Relaxed point defects in SnCaI4 (P2/m)

Each is one defect in a periodic cell, named by the atoms that it adds and removes. Nearby atoms may have rearranged, and its site needn't be the most stable one. Unless it was free, the lattice is the bulk crystal's, which may come from another functional.

One Sn vacancy (Ca10I40Sn9), relaxed in r2SCAN:
59
Lattice="-7.8649 0 -7.2398 -7.784 0 -21.7254 0 -22.6235 0" pbc="T T T"
I -10.472 -22.62 -23.485
I -10.311 -18.086 -23.482
I -10.45 -13.57 -23.481
I -10.45 -9.047 -23.481
I -10.315 -4.528 -23.481
Ca -11.66 -20.438 -21.753
Ca -11.658 -2.177 -21.751
Ca -11.735 -15.847 -21.714
Ca -11.744 -11.308 -21.707
Ca -11.734 -6.77 -21.714
I -9.048 -20.188 -19.967
I -9.087 -15.91 -19.973
I -9.089 -6.712 -19.972
I -9.046 -2.427 -19.966
I -9.149 -11.31 -19.917
I -10.486 -22.62 -16.289
I -6.448 -20.352 -16.267
I -6.423 -15.83 -16.288
I -10.489 -13.59 -16.266
I -6.459 -11.308 -16.264
I -10.489 -9.026 -16.266
I -6.424 -6.786 -16.287
I -6.447 -2.263 -16.267
I -10.516 -18.131 -16.212
I -10.515 -4.485 -16.212
Sn -7.824 -22.62 -14.483
Sn -7.824 -18.152 -14.483
Sn -7.824 -13.6 -14.483
Sn -7.824 -9.014 -14.483
Sn -7.824 -4.464 -14.483
I -5.133 -18.131 -12.753
I -5.133 -4.485 -12.753
I -5.162 -22.62 -12.677
I -9.201 -20.352 -12.698
I -9.226 -15.83 -12.677
I -5.16 -13.59 -12.7
I -9.19 -11.308 -12.702
I -5.16 -9.026 -12.7
I -9.225 -6.786 -12.678
I -9.202 -2.263 -12.698
I -6.601 -20.188 -8.999
I -6.561 -15.91 -8.992
I -6.5 -11.31 -9.048
I -6.56 -6.712 -8.993
I -6.603 -2.427 -8.999
Ca -3.914 -15.847 -7.251
Ca -3.905 -11.308 -7.258
Ca -3.915 -6.77 -7.252
Ca -3.989 -20.438 -7.212
Ca -3.991 -2.177 -7.214
I -5.177 -22.62 -5.48
I -5.338 -18.086 -5.484
I -5.199 -13.57 -5.484
I -5.199 -9.047 -5.484
I -5.334 -4.528 -5.484
Sn 0 -18.264 0
Sn 0 -13.579 0
Sn 0 -9.037 0
Sn 0 -4.352 0
